Relaxed crystal structures

TiSiSe (P4/nmm), relaxed in r2SCAN:
{"group": "P4/nmm", "origin": 2, "cell": {"a": 3.43, "c": 8.752}, "sites": [["Si", "2a", 0.75, 0.25, 0], ["Ti", "2c", 0.25, 0.25, 0.2317], ["Se", "2c", 0.25, 0.25, 0.6481]]}

Ti2Si2Se (P4/nmm), relaxed in r2SCAN:
{"group": "P4/nmm", "origin": 2, "cell": {"a": 3.427, "c": 14.569}, "sites": [["Ti", "2c", 0.25, 0.25, 0.0555], ["Ti", "2c", 0.25, 0.25, 0.6663], ["Si", "4f", 0.75, 0.25, 0.1915], ["Se", "2c", 0.25, 0.25, 0.4041]]}

TiSiS (Pnma), relaxed in r2SCAN:
{"group": "Pnma", "cell": {"a": 6.322, "b": 3.394, "c": 8.449}, "sites": [["Ti", "4c", 0.2299, 0.25, 0.3347], ["S", "4c", 0.0862, 0.25, 0.647], ["Si", "4c", 0.1131, 0.25, 0.0398]]}

TiSiS (I4/mmm), relaxed in r2SCAN:
{"group": "I4/mmm", "cell": {"a": 3.404, "c": 15.55}, "sites": [["Si", "4c", 0, 0.5, 0], ["Ti", "4e", 0, 0, 0.1391], ["S", "4e", 0, 0, 0.3099]]}
